Relaxed structures: F-43m AlAs(110) on P63/mmc InGaO3(11-20)

3 cells of AlAs(110) on 1 of InGaO3(11-20), with [001] along [1-100]; the film is strained by +1.5% and +0.0% in the plane and −0.5% along its normal. The learned potential PET-MAD placed the film on the substrate, for up to three pairs of terminations. DFT then relaxed up to 6 Å on each side of the interface, with the rest of the substrate held and the rest of the film rigid, and the same atoms of each slab alone.

The strained slab of F-43m AlAs(110) alone (27 Al and 27 As atoms), relaxed in r2SCAN+rVV10:
54
Lattice="5.753 0 0 0 12.0271 0 0 0 30.24" pbc="T T F"
As 0.409 1.083 6.957
As 0.409 5.092 6.957
As 0.409 9.101 6.957
Al 1.572 3.091 7.634
Al 1.572 7.099 7.633
Al 1.571 11.108 7.634
Al 4.891 1.083 9.057
Al 4.891 5.092 9.057
Al 4.891 9.101 9.057
As 3.456 3.088 9.16
As 3.456 7.097 9.16
As 3.456 11.106 9.16
As 0.546 1.088 11.118
As 0.546 5.097 11.118
As 0.546 9.106 11.118
Al 1.991 3.093 11.154
Al 1.992 7.101 11.154
Al 1.991 11.111 11.154
Al 4.879 1.086 13.126
As 3.446 3.091 13.125
Al 4.879 5.095 13.126
As 3.446 7.1 13.125
Al 4.879 9.104 13.126
As 3.446 11.109 13.125
As 0.57 1.086 15.118
Al 2.002 3.09 15.119
As 0.57 5.095 15.118
Al 2.002 7.099 15.119
As 0.57 9.104 15.118
Al 2.002 11.108 15.119
Al 4.879 1.086 17.112
As 3.446 3.091 17.112
Al 4.879 5.095 17.112
As 3.446 7.1 17.112
Al 4.879 9.104 17.112
As 3.446 11.109 17.112
As 0.542 1.088 19.121
Al 1.987 3.093 19.083
As 0.542 5.097 19.121
Al 1.987 7.102 19.083
As 0.542 9.106 19.121
Al 1.987 11.111 19.083
As 3.457 3.088 21.077
As 3.457 7.097 21.077
As 3.457 11.106 21.077
Al 4.893 1.083 21.183
Al 4.893 5.092 21.183
Al 4.893 9.101 21.183
Al 1.575 3.09 22.605
Al 1.575 7.099 22.605
Al 1.575 11.108 22.605
As 0.414 1.083 23.283
As 0.414 5.092 23.283
As 0.414 9.101 23.283
